Relaxed structures from a DFT study of Ta on W's site in free-standing monolayer 2H-WSe2

They can include metastable forms and reference structures, such as a clean host or a free molecule. Learned potentials proposed many of the starting structures, and made any amorphous part.

A slab (Se72TaW35, charge +2, net moment 1 μB), relaxed in r2SCAN+rVV10:
108
Lattice="19.7951 0 0 -9.8975 17.143 0 0 0 19" pbc="T T F"
Se 0.003 1.937 7.824
Se 3.297 1.903 7.841
Se 6.603 1.906 7.832
Se 9.9 1.903 7.83
Se 13.192 1.904 7.83
Se 16.495 1.907 7.834
Se -1.654 4.775 7.826
Se 1.655 4.781 7.821
Se 4.953 4.762 7.833
Se 8.248 4.761 7.833
Se 11.547 4.763 7.832
Se 14.846 4.762 7.833
Se -3.299 7.624 7.83
Se 0.001 7.621 7.834
Se 3.3 7.622 7.833
Se 6.6 7.62 7.83
Se 9.899 7.616 7.832
Se 13.196 7.619 7.83
Se -4.943 10.472 7.83
Se -1.649 10.476 7.83
Se 1.65 10.478 7.83
Se 4.947 10.472 7.83
Se 8.246 10.471 7.832
Se 11.549 10.474 7.834
Se -6.591 13.323 7.833
Se -3.295 13.332 7.833
Se 0.002 13.33 7.83
Se 3.295 13.33 7.83
Se 6.593 13.325 7.834
Se 9.9 13.327 7.832
Se -8.214 16.176 7.821
Se -4.928 16.183 7.823
Se -1.647 16.188 7.834
Se 1.647 16.189 7.831
Se 4.937 16.186 7.83
Se 8.215 16.172 7.812
W 6.601 0.001 9.501
W 9.898 0 9.5
W 13.192 0 9.5
W -1.659 2.882 9.499
W 1.658 2.9 9.5
W 4.951 2.855 9.5
W 8.254 2.854 9.5
W 11.545 2.858 9.5
W 14.841 2.854 9.499
W -3.3 5.723 9.499
W 0.002 5.711 9.499
W 3.301 5.716 9.5
W 6.599 5.72 9.5
W 9.897 5.713 9.5
W 13.198 5.717 9.5
W -4.949 8.57 9.5
W -1.649 8.575 9.5
W 1.651 8.579 9.5
W 4.95 8.57 9.5
W 8.25 8.568 9.5
W 11.548 8.569 9.5
W -6.588 11.42 9.501
W -3.297 11.426 9.501
W 0 11.427 9.5
W 3.299 11.426 9.5
W 6.594 11.421 9.5
W 9.895 11.423 9.501
W -4.944 14.286 9.501
W -1.642 14.281 9.501
W 1.647 14.284 9.5
W 4.94 14.281 9.5
W 8.247 14.272 9.5
W 11.554 14.269 9.501
W -6.558 17.127 9.501
W 6.579 17.141 9.5
Ta 9.885 17.129 9.5
Se 0.003 1.938 11.175
Se 3.297 1.903 11.16
Se 6.603 1.907 11.169
Se 9.9 1.903 11.17
Se 13.192 1.905 11.168
Se 16.495 1.908 11.164
Se -1.655 4.775 11.172
Se 1.655 4.781 11.179
Se 4.953 4.762 11.167
Se 8.248 4.761 11.167
Se 11.548 4.763 11.168
Se 14.846 4.762 11.166
Se -3.299 7.624 11.169
Se 0.001 7.62 11.165
Se 3.3 7.622 11.167
Se 6.6 7.62 11.17
Se 9.899 7.616 11.169
Se 13.196 7.618 11.17
Se -4.943 10.471 11.171
Se -1.649 10.476 11.17
Se 1.65 10.478 11.17
Se 4.947 10.472 11.17
Se 8.246 10.471 11.169
Se 11.549 10.473 11.167
Se -6.591 13.323 11.169
Se -3.294 13.331 11.168
Se 0.003 13.329 11.171
Se 3.295 13.33 11.17
Se 6.593 13.325 11.167
Se 9.9 13.327 11.169
Se -8.214 16.176 11.18
Se -4.929 16.183 11.179
Se -1.646 16.188 11.167
Se 1.648 16.189 11.168
Se 4.937 16.187 11.169
Se 8.214 16.172 11.188

A slab (Se72TaW35, charge +2, net moment 3 μB), relaxed in r2SCAN+rVV10:
108
Lattice="19.7951 0 0 -9.8975 17.143 0 0 0 19" pbc="T T F"
Se 3.301 1.907 7.836
Se 6.604 1.908 7.834
Se 9.898 1.907 7.829
Se 13.192 1.908 7.834
Se 16.494 1.907 7.838
Se 0 1.957 7.836
Se -1.657 4.792 7.827
Se 1.658 4.791 7.828
Se 4.953 4.767 7.834
Se 8.249 4.764 7.832
Se 11.546 4.764 7.832
Se 14.842 4.767 7.834
Se -3.302 7.628 7.831
Se 0.001 7.63 7.834
Se 3.302 7.628 7.831
Se 6.599 7.62 7.829
Se 9.898 7.619 7.832
Se 13.196 7.62 7.829
Se -4.943 10.472 7.831
Se -1.647 10.479 7.829
Se 1.647 10.479 7.829
Se 4.944 10.472 7.831
Se 8.247 10.472 7.834
Se 11.548 10.472 7.834
Se -6.578 13.314 7.828
Se -3.29 13.33 7.833
Se 0 13.332 7.829
Se 3.291 13.329 7.834
Se 6.578 13.314 7.828
Se 9.898 13.332 7.836
Se -8.203 16.166 7.836
Se -4.92 16.185 7.828
Se -1.642 16.19 7.831
Se 1.642 16.19 7.831
Se 4.92 16.184 7.827
Se 8.204 16.167 7.836
Ta 0.001 0.001 9.5
W 6.611 0.002 9.5
W 9.897 0.004 9.5
W 13.184 0.001 9.5
W -1.664 2.904 9.5
W 1.665 2.901 9.5
W 4.947 2.857 9.5
W 8.253 2.858 9.5
W 11.542 2.858 9.5
W 14.847 2.858 9.5
W -3.305 5.726 9.5
W 0 5.725 9.5
W 3.306 5.726 9.5
W 6.601 5.72 9.5
W 9.898 5.716 9.5
W 13.194 5.72 9.5
W -1.651 8.58 9.5
W 1.652 8.58 9.5
W 4.951 8.571 9.5
W 8.246 8.568 9.5
W 11.55 8.569 9.5
W 14.844 8.572 9.5
W -6.592 11.419 9.5
W -3.294 11.425 9.5
W 0 11.43 9.5
W 3.294 11.424 9.5
W 6.592 11.419 9.5
W 9.898 11.432 9.5
W -8.218 14.252 9.5
W -4.941 14.282 9.5
W -1.642 14.285 9.5
W 1.643 14.285 9.5
W 4.941 14.283 9.5
W 8.219 14.253 9.5
W -6.553 17.136 9.5
W 6.552 17.134 9.5
Se 3.301 1.907 11.164
Se 6.604 1.908 11.166
Se 9.898 1.907 11.171
Se 13.192 1.908 11.166
Se 16.494 1.907 11.162
Se 0 1.957 11.164
Se -1.657 4.792 11.173
Se 1.658 4.791 11.172
Se 4.954 4.767 11.166
Se 8.249 4.764 11.168
Se 11.546 4.764 11.168
Se 14.842 4.767 11.166
Se -3.302 7.628 11.169
Se 0.001 7.63 11.167
Se 3.302 7.628 11.169
Se 6.599 7.62 11.171
Se 9.898 7.619 11.168
Se 13.196 7.62 11.171
Se -4.943 10.472 11.169
Se -1.647 10.479 11.171
Se 1.647 10.479 11.171
Se 4.944 10.472 11.169
Se 8.247 10.472 11.166
Se 11.548 10.472 11.166
Se -6.578 13.314 11.172
Se -3.29 13.33 11.167
Se 0 13.332 11.171
Se 3.291 13.329 11.166
Se 6.578 13.314 11.172
Se 9.898 13.332 11.164
Se -8.203 16.166 11.164
Se -4.92 16.185 11.172
Se -1.642 16.19 11.169
Se 1.642 16.19 11.169
Se 4.92 16.184 11.173
Se 8.203 16.167 11.164

A slab (Se72TaW35, charge +1), relaxed in r2SCAN+rVV10:
108
Lattice="19.7951 0 0 -9.8975 17.143 0 0 0 19" pbc="T T F"
Se -0.005 1.936 7.827
Se 3.304 1.91 7.832
Se 6.606 1.903 7.831
Se 9.895 1.902 7.832
Se 13.194 1.907 7.833
Se 16.504 1.9 7.847
Se -1.653 4.785 7.818
Se 1.657 4.77 7.834
Se 4.948 4.761 7.837
Se 8.248 4.764 7.833
Se 11.55 4.76 7.835
Se 14.843 4.76 7.834
Se -3.298 7.621 7.835
Se -0.001 7.62 7.835
Se 3.3 7.626 7.83
Se 6.601 7.617 7.834
Se 9.895 7.615 7.832
Se 13.196 7.622 7.832
Se -4.947 10.472 7.831
Se -1.649 10.48 7.831
Se 1.651 10.475 7.833
Se 4.943 10.47 7.829
Se 8.247 10.476 7.836
Se 11.552 10.47 7.832
Se -6.595 13.328 7.84
Se -3.292 13.329 7.829
Se -0.003 13.329 7.831
Se 3.296 13.332 7.834
Se 6.595 13.323 7.836
Se 9.895 13.323 7.831
Se -8.212 16.17 7.806
Se -4.942 16.188 7.838
Se -1.647 16.19 7.832
Se 1.649 16.187 7.836
Se 4.926 16.18 7.819
Se 8.216 16.178 7.825
W 3.305 0.008 9.5
W 6.606 0 9.5
W 13.198 0.002 9.5
W 4.958 2.849 9.5
W -1.652 2.912 9.5
W 1.664 2.869 9.5
W 8.25 2.861 9.5
W 11.542 2.852 9.5
W 14.847 2.854 9.5
W -0.003 5.711 9.5
W 3.3 5.73 9.5
W 6.598 5.714 9.5
W 9.9 5.712 9.5
W 13.198 5.72 9.5
W 16.495 5.712 9.5
W -4.947 8.57 9.5
W -1.649 8.581 9.5
W 1.65 8.571 9.5
W 4.95 8.569 9.5
W 8.249 8.571 9.5
W 11.543 8.567 9.5
W -6.594 11.42 9.5
W -3.3 11.427 9.5
W 0.002 11.426 9.5
W 3.3 11.428 9.5
W 6.584 11.418 9.5
W 9.906 11.423 9.5
W -4.932 14.276 9.5
W -1.648 14.285 9.5
W 1.641 14.279 9.5
W 4.946 14.288 9.5
W 8.25 14.27 9.5
W 11.537 14.276 9.5
Ta -9.87 17.124 9.499
W 0.001 17.14 9.5
W 6.551 17.116 9.5
Se -0.005 1.935 11.173
Se 3.304 1.911 11.168
Se 6.606 1.903 11.169
Se 9.895 1.902 11.168
Se 13.194 1.907 11.167
Se 16.504 1.9 11.153
Se -1.653 4.786 11.182
Se 1.656 4.77 11.166
Se 4.948 4.761 11.163
Se 8.249 4.764 11.167
Se 11.55 4.76 11.165
Se 14.843 4.76 11.166
Se -3.298 7.62 11.164
Se -0.001 7.62 11.164
Se 3.3 7.626 11.171
Se 6.601 7.617 11.167
Se 9.895 7.615 11.168
Se 13.196 7.622 11.168
Se -4.947 10.472 11.168
Se -1.649 10.48 11.168
Se 1.651 10.475 11.167
Se 4.942 10.47 11.171
Se 8.247 10.476 11.164
Se 11.552 10.47 11.168
Se -6.595 13.328 11.16
Se -3.292 13.329 11.171
Se -0.003 13.329 11.168
Se 3.296 13.332 11.165
Se 6.595 13.323 11.164
Se 9.895 13.323 11.17
Se -8.213 16.17 11.194
Se -4.942 16.188 11.162
Se -1.647 16.189 11.168
Se 1.649 16.187 11.164
Se 4.926 16.18 11.181
Se 8.217 16.179 11.175

A slab (Se72TaW35, charge +1, net moment 2 μB), relaxed in r2SCAN+rVV10:
108
Lattice="19.7951 0 0 -9.8975 17.143 0 0 0 19" pbc="T T F"
Se 0 1.938 7.819
Se 3.302 1.905 7.836
Se 6.602 1.904 7.833
Se 9.898 1.904 7.831
Se 13.194 1.904 7.833
Se 16.495 1.904 7.837
Se -1.653 4.775 7.827
Se 1.654 4.773 7.829
Se 4.951 4.764 7.833
Se 8.249 4.762 7.833
Se 11.547 4.762 7.833
Se 14.845 4.763 7.833
Se -3.3 7.623 7.832
Se 0 7.622 7.833
Se 3.3 7.622 7.831
Se 6.598 7.619 7.832
Se 9.898 7.618 7.834
Se 13.197 7.619 7.832
Se -4.945 10.474 7.833
Se -1.648 10.477 7.831
Se 1.648 10.477 7.831
Se 4.946 10.474 7.832
Se 8.247 10.473 7.834
Se 11.548 10.473 7.834
Se -6.59 13.323 7.831
Se -3.296 13.331 7.834
Se 0 13.331 7.831
Se 3.296 13.331 7.834
Se 6.59 13.323 7.83
Se 9.898 13.331 7.837
Se -8.217 16.172 7.817
Se -4.936 16.187 7.83
Se -1.646 16.188 7.832
Se 1.646 16.188 7.833
Se 4.935 16.186 7.828
Se 8.218 16.173 7.819
W 9.897 0 9.5
W -1.658 2.882 9.498
W 1.659 2.878 9.499
W 4.952 2.858 9.499
W 8.251 2.856 9.5
W 11.545 2.856 9.499
W 14.844 2.858 9.499
W -3.3 5.719 9.499
W 0 5.717 9.498
W 3.301 5.72 9.499
W 6.6 5.716 9.499
W 9.897 5.714 9.5
W 13.196 5.716 9.499
W -4.949 8.571 9.5
W -1.65 8.575 9.499
W 1.651 8.574 9.499
W 4.949 8.571 9.5
W 8.247 8.569 9.5
W 11.549 8.569 9.5
W -6.593 11.423 9.501
W -3.296 11.426 9.5
W 0 11.428 9.5
W 3.297 11.425 9.5
W 6.593 11.423 9.5
W 9.898 11.425 9.501
W -8.234 14.268 9.5
W -4.945 14.283 9.501
W -1.646 14.283 9.5
W 1.646 14.283 9.5
W 4.946 14.284 9.5
W 8.234 14.267 9.5
Ta -9.894 17.14 9.499
W -6.575 17.139 9.5
W -3.292 17.141 9.5
W 3.294 17.141 9.499
W 6.572 17.137 9.499
Se 0 1.939 11.179
Se 3.301 1.905 11.162
Se 6.601 1.905 11.166
Se 9.898 1.904 11.168
Se 13.194 1.905 11.165
Se 16.495 1.905 11.161
Se -1.653 4.775 11.17
Se 1.654 4.773 11.168
Se 4.951 4.764 11.165
Se 8.249 4.762 11.166
Se 11.547 4.762 11.165
Se 14.845 4.763 11.165
Se -3.299 7.622 11.166
Se 0.001 7.622 11.165
Se 3.3 7.622 11.167
Se 6.598 7.618 11.167
Se 9.898 7.618 11.166
Se 13.197 7.618 11.168
Se -4.945 10.473 11.168
Se -1.648 10.476 11.168
Se 1.648 10.476 11.168
Se 4.946 10.473 11.168
Se 8.247 10.473 11.166
Se 11.548 10.473 11.167
Se -6.59 13.323 11.17
Se -3.296 13.331 11.167
Se 0 13.331 11.169
Se 3.296 13.331 11.166
Se 6.59 13.323 11.17
Se 9.898 13.331 11.164
Se -8.217 16.173 11.183
Se -4.936 16.188 11.17
Se -1.645 16.188 11.168
Se 1.646 16.189 11.167
Se 4.935 16.187 11.171
Se 8.218 16.173 11.18

A slab (Se72TaW35, net moment 1 μB), relaxed in r2SCAN+rVV10:
108
Lattice="19.7951 0 0 -9.8975 17.143 0 0 0 19" pbc="T T F"
Se -0.002 1.937 7.824
Se 3.303 1.907 7.836
Se 6.603 1.903 7.834
Se 9.896 1.903 7.834
Se 13.195 1.905 7.834
Se 16.5 1.902 7.844
Se -1.653 4.78 7.824
Se 1.655 4.771 7.834
Se 4.949 4.762 7.837
Se 8.248 4.763 7.835
Se 11.548 4.761 7.836
Se 14.845 4.762 7.835
Se -3.298 7.622 7.835
Se 0 7.621 7.836
Se 3.3 7.624 7.832
Se 6.599 7.618 7.835
Se 9.897 7.617 7.834
Se 13.197 7.62 7.834
Se -4.946 10.474 7.834
Se -1.648 10.478 7.833
Se 1.65 10.476 7.834
Se 4.945 10.472 7.832
Se 8.247 10.475 7.837
Se 11.551 10.472 7.834
Se -6.594 13.327 7.838
Se -3.294 13.33 7.832
Se -0.001 13.33 7.833
Se 3.296 13.331 7.835
Se 6.594 13.325 7.835
Se 9.897 13.327 7.833
Se -8.215 16.172 7.81
Se -4.94 16.188 7.837
Se -1.647 16.188 7.834
Se 1.648 16.188 7.836
Se 4.932 16.183 7.824
Se 8.219 16.177 7.823
W 3.31 0.002 9.5
W 6.606 -0.001 9.5
W 13.195 -0.001 9.5
W -1.653 2.898 9.499
W 1.662 2.871 9.5
W 4.955 2.853 9.5
W 8.249 2.858 9.5
W 11.544 2.854 9.5
W 14.844 2.856 9.499
W -3.299 5.716 9.5
W -0.002 5.714 9.5
W 3.3 5.726 9.5
W 6.599 5.715 9.5
W 9.898 5.713 9.5
W 13.198 5.718 9.5
W -4.948 8.571 9.5
W -1.649 8.577 9.5
W 1.651 8.573 9.5
W 4.949 8.571 9.5
W 8.249 8.57 9.5
W 11.546 8.569 9.5
W -6.593 11.421 9.5
W -3.298 11.427 9.501
W 0.001 11.427 9.5
W 3.299 11.427 9.5
W 6.588 11.421 9.5
W 9.903 11.425 9.5
W -4.937 14.28 9.501
W -1.647 14.284 9.501
W 1.645 14.281 9.5
W 4.944 14.287 9.5
W 8.246 14.269 9.499
W 11.546 14.275 9.5
Ta -9.879 17.132 9.5
W 0 17.141 9.5
W 6.563 17.125 9.499
Se -0.002 1.937 11.175
Se 3.302 1.907 11.165
Se 6.603 1.904 11.167
Se 9.897 1.903 11.166
Se 13.195 1.905 11.165
Se 16.5 1.902 11.155
Se -1.653 4.78 11.176
Se 1.655 4.77 11.166
Se 4.949 4.762 11.163
Se 8.248 4.763 11.166
Se 11.548 4.761 11.164
Se 14.845 4.761 11.164
Se -3.298 7.621 11.165
Se 0 7.621 11.164
Se 3.3 7.624 11.168
Se 6.599 7.618 11.165
Se 9.897 7.617 11.166
Se 13.197 7.62 11.166
Se -4.946 10.473 11.167
Se -1.648 10.478 11.167
Se 1.65 10.476 11.166
Se 4.945 10.472 11.168
Se 8.247 10.475 11.163
Se 11.55 10.472 11.166
Se -6.594 13.327 11.162
Se -3.294 13.33 11.169
Se -0.001 13.33 11.167
Se 3.297 13.331 11.165
Se 6.594 13.325 11.164
Se 9.897 13.327 11.166
Se -8.215 16.172 11.19
Se -4.94 16.188 11.164
Se -1.647 16.189 11.167
Se 1.648 16.188 11.164
Se 4.932 16.183 11.175
Se 8.219 16.177 11.176

A slab (Se72TaW35, charge +1, net moment 2 μB), relaxed in HSE06:
108
Lattice="19.7233 0 0 -9.8616 17.0809 0 0 0 19" pbc="T T F"
Se -0.001 1.936 7.824
Se 3.291 1.898 7.841
Se 6.578 1.898 7.837
Se 9.862 1.898 7.834
Se 13.146 1.898 7.836
Se 16.435 1.899 7.842
Se 4.933 4.747 7.838
Se 8.219 4.745 7.837
Se 11.504 4.745 7.838
Se 14.79 4.748 7.837
Se -1.648 4.761 7.829
Se 1.648 4.757 7.833
Se -3.288 7.596 7.837
Se 0.001 7.595 7.838
Se 3.288 7.595 7.836
Se 6.574 7.591 7.836
Se 9.862 7.591 7.837
Se 13.149 7.592 7.835
Se -4.927 10.436 7.836
Se -1.642 10.439 7.834
Se 1.642 10.439 7.835
Se 4.928 10.435 7.835
Se 8.217 10.435 7.837
Se 11.506 10.435 7.838
Se -6.565 13.275 7.834
Se -3.284 13.283 7.837
Se 0.001 13.283 7.834
Se 3.285 13.282 7.837
Se 6.566 13.275 7.833
Se 9.864 13.282 7.841
Se -8.182 16.112 7.817
Se -4.916 16.129 7.834
Se -1.639 16.129 7.836
Se 1.64 16.13 7.836
Se 4.915 16.127 7.829
Se 8.186 16.114 7.824
W 9.861 0.001 9.499
W 4.935 2.849 9.5
W 8.222 2.846 9.5
W 11.502 2.845 9.499
W 14.788 2.849 9.499
W -1.653 2.88 9.499
W 1.654 2.869 9.5
W -3.288 5.699 9.499
W -0.001 5.696 9.5
W 3.288 5.7 9.5
W 6.576 5.696 9.5
W 9.861 5.694 9.5
W 13.148 5.697 9.499
W -4.933 8.541 9.5
W -1.644 8.545 9.5
W 1.646 8.544 9.5
W 4.93 8.54 9.5
W 8.217 8.538 9.5
W 11.507 8.538 9.5
W -6.569 11.381 9.5
W -3.283 11.384 9.5
W 0 11.387 9.5
W 3.285 11.383 9.499
W 6.569 11.382 9.5
W 9.861 11.383 9.5
W -8.203 14.216 9.5
W -4.927 14.232 9.5
W -1.639 14.232 9.5
W 1.64 14.231 9.499
W 4.928 14.234 9.499
W 8.204 14.213 9.5
Ta -9.85 17.075 9.5
W -6.551 17.076 9.5
W -3.278 17.079 9.5
W 3.283 17.079 9.499
W 6.542 17.073 9.499
Se -0.001 1.936 11.176
Se 3.29 1.898 11.159
Se 6.579 1.898 11.162
Se 9.862 1.898 11.164
Se 13.146 1.898 11.162
Se 16.435 1.899 11.156
Se 4.933 4.747 11.162
Se 8.219 4.745 11.163
Se 11.504 4.745 11.161
Se 14.79 4.747 11.162
Se -1.648 4.761 11.169
Se 1.647 4.757 11.166
Se -3.288 7.596 11.162
Se 0.001 7.595 11.161
Se 3.288 7.595 11.164
Se 6.574 7.591 11.164
Se 9.862 7.591 11.163
Se 13.149 7.592 11.165
Se -4.927 10.436 11.164
Se -1.641 10.439 11.165
Se 1.642 10.439 11.164
Se 4.928 10.436 11.164
Se 8.216 10.435 11.163
Se 11.506 10.435 11.162
Se -6.565 13.275 11.166
Se -3.283 13.283 11.162
Se 0.001 13.283 11.165
Se 3.285 13.283 11.161
Se 6.566 13.275 11.166
Se 9.863 13.282 11.159
Se -8.183 16.112 11.183
Se -4.916 16.129 11.166
Se -1.639 16.129 11.164
Se 1.64 16.13 11.162
Se 4.915 16.127 11.169
Se 8.186 16.114 11.174

A slab (Se72TaW35, net moment 1 μB), relaxed in HSE06:
108
Lattice="19.7233 0 0 -9.8616 17.0809 0 0 0 19" pbc="T T F"
Se -0.003 1.935 7.835
Se 3.295 1.901 7.837
Se 6.58 1.898 7.837
Se 9.86 1.898 7.837
Se 13.146 1.899 7.838
Se 4.932 4.747 7.841
Se 8.219 4.746 7.838
Se 11.505 4.745 7.84
Se 14.79 4.747 7.838
Se -1.647 4.772 7.821
Se 1.65 4.754 7.839
Se -3.288 7.596 7.84
Se 0.002 7.596 7.84
Se 3.289 7.597 7.835
Se 6.575 7.591 7.839
Se 9.861 7.59 7.838
Se 13.148 7.593 7.837
Se -4.928 10.437 7.837
Se -1.643 10.441 7.836
Se 1.643 10.439 7.838
Se 4.927 10.434 7.835
Se 8.217 10.436 7.841
Se 11.508 10.434 7.837
Se -6.57 13.277 7.842
Se -3.284 13.283 7.836
Se -0.002 13.283 7.836
Se 3.284 13.281 7.84
Se 6.569 13.275 7.839
Se 9.863 13.277 7.837
Se -8.178 16.109 7.804
Se -4.922 16.132 7.842
Se -1.641 16.13 7.837
Se 1.639 16.13 7.84
Se 4.905 16.121 7.821
Se 8.185 16.116 7.835
Se 16.442 1.895 7.855
W 3.296 0.006 9.5
W 6.584 0 9.5
W 9.859 0.001 9.5
W 13.149 -0.002 9.5
W 4.937 2.845 9.5
W 8.22 2.849 9.5
W 11.502 2.843 9.5
W 14.787 2.85 9.5
W -1.645 2.91 9.5
W 1.663 2.86 9.5
W -3.286 5.694 9.5
W -0.005 5.696 9.5
W 3.289 5.707 9.5
W 6.577 5.694 9.5
W 9.861 5.694 9.5
W 13.15 5.698 9.5
W -4.933 8.542 9.5
W -1.643 8.548 9.5
W 1.647 8.543 9.5
W 4.93 8.541 9.5
W 8.218 8.538 9.5
W 11.504 8.537 9.5
W -6.57 11.379 9.5
W -3.285 11.386 9.5
W 0 11.387 9.5
W 3.287 11.383 9.5
W 6.564 11.379 9.5
W 9.866 11.383 9.5
W -4.922 14.229 9.5
W -1.642 14.232 9.5
W 1.638 14.23 9.5
W 4.926 14.237 9.5
W 8.216 14.211 9.5
W 11.504 14.224 9.5
Ta -9.819 17.056 9.5
W 6.519 17.05 9.5
Se 16.442 1.894 11.144
Se -0.003 1.934 11.165
Se 3.295 1.9 11.163
Se 6.58 1.898 11.163
Se 9.86 1.897 11.163
Se 13.146 1.899 11.162
Se 4.932 4.747 11.16
Se 8.219 4.746 11.163
Se 11.505 4.745 11.16
Se 14.79 4.746 11.162
Se -1.647 4.772 11.179
Se 1.65 4.754 11.161
Se -3.288 7.596 11.16
Se 0.001 7.596 11.16
Se 3.289 7.597 11.165
Se 6.575 7.591 11.162
Se 9.861 7.59 11.163
Se 13.148 7.593 11.163
Se -4.928 10.437 11.163
Se -1.643 10.441 11.164
Se 1.643 10.439 11.162
Se 4.927 10.434 11.165
Se 8.217 10.436 11.159
Se 11.508 10.434 11.163
Se -6.57 13.278 11.158
Se -3.284 13.283 11.164
Se -0.002 13.283 11.164
Se 3.284 13.282 11.16
Se 6.569 13.275 11.161
Se 9.863 13.277 11.163
Se -8.178 16.109 11.196
Se -4.922 16.132 11.159
Se -1.641 16.13 11.163
Se 1.639 16.13 11.159
Se 4.905 16.121 11.179
Se 8.185 16.116 11.165

A slab (Se72TaW35, charge +2, net moment 1 μB), relaxed in HSE06:
108
Lattice="19.7233 0 0 -9.8616 17.0809 0 0 0 19" pbc="T T F"
Se -0.004 1.937 7.837
Se 3.295 1.9 7.834
Se 6.581 1.899 7.835
Se 9.861 1.898 7.832
Se 13.146 1.899 7.835
Se 4.934 4.747 7.838
Se 8.22 4.745 7.835
Se 11.505 4.744 7.838
Se 14.79 4.746 7.835
Se -1.647 4.777 7.813
Se 1.65 4.757 7.835
Se -3.289 7.596 7.839
Se 0.002 7.596 7.839
Se 3.289 7.597 7.832
Se 6.575 7.591 7.834
Se 9.862 7.589 7.835
Se 13.149 7.592 7.832
Se -4.927 10.436 7.834
Se -1.642 10.441 7.832
Se 1.642 10.439 7.834
Se 4.927 10.433 7.832
Se 8.217 10.434 7.838
Se 11.508 10.432 7.835
Se -6.568 13.274 7.839
Se -3.283 13.282 7.833
Se -0.001 13.282 7.832
Se 3.284 13.28 7.839
Se 6.567 13.273 7.835
Se 9.863 13.276 7.834
Se -8.175 16.107 7.801
Se -4.919 16.131 7.839
Se -1.64 16.129 7.834
Se 1.639 16.131 7.839
Se 4.901 16.119 7.813
Se 8.182 16.116 7.837
Se 16.443 1.894 7.855
W 3.298 0.006 9.5
W 6.587 0.001 9.5
W 9.858 0.003 9.5
W 13.152 -0.001 9.5
W 4.937 2.844 9.5
W 8.223 2.848 9.5
W 11.501 2.842 9.5
W 14.788 2.849 9.5
W -1.646 2.924 9.5
W 1.665 2.864 9.5
W -3.284 5.691 9.5
W -0.007 5.692 9.5
W 3.29 5.706 9.5
W 6.578 5.696 9.5
W 9.861 5.694 9.5
W 13.151 5.699 9.5
W -1.643 8.549 9.5
W 1.649 8.545 9.5
W 4.931 8.54 9.5
W 8.218 8.535 9.5
W 11.507 8.536 9.5
W 14.788 8.542 9.5
W -6.57 11.376 9.5
W -3.283 11.386 9.5
W -0.001 11.387 9.5
W 3.286 11.38 9.5
W 6.564 11.378 9.5
W 9.867 11.383 9.5
W -4.921 14.228 9.5
W -1.64 14.231 9.5
W 1.636 14.229 9.5
W 4.928 14.24 9.5
W 8.214 14.207 9.5
W 11.505 14.221 9.5
W 6.507 17.044 9.5
Ta -9.813 17.052 9.5
Se 16.443 1.894 11.145
Se -0.004 1.937 11.164
Se 3.295 1.901 11.166
Se 6.581 1.899 11.165
Se 9.861 1.898 11.168
Se 13.146 1.899 11.165
Se 4.934 4.747 11.162
Se 8.22 4.745 11.165
Se 11.505 4.744 11.162
Se 14.79 4.746 11.165
Se -1.647 4.777 11.187
Se 1.65 4.757 11.165
Se -3.289 7.596 11.161
Se 0.002 7.596 11.161
Se 3.289 7.597 11.168
Se 6.575 7.591 11.165
Se 9.862 7.589 11.165
Se 13.149 7.592 11.168
Se -4.926 10.436 11.166
Se -1.642 10.441 11.168
Se 1.642 10.439 11.166
Se 4.927 10.433 11.168
Se 8.217 10.434 11.162
Se 11.508 10.432 11.165
Se -6.568 13.274 11.161
Se -3.282 13.282 11.167
Se -0.001 13.282 11.168
Se 3.284 13.28 11.161
Se 6.567 13.273 11.165
Se 9.863 13.276 11.166
Se -8.175 16.107 11.199
Se -4.918 16.132 11.161
Se -1.64 16.129 11.166
Se 1.639 16.131 11.161
Se 4.901 16.119 11.187
Se 8.182 16.116 11.164
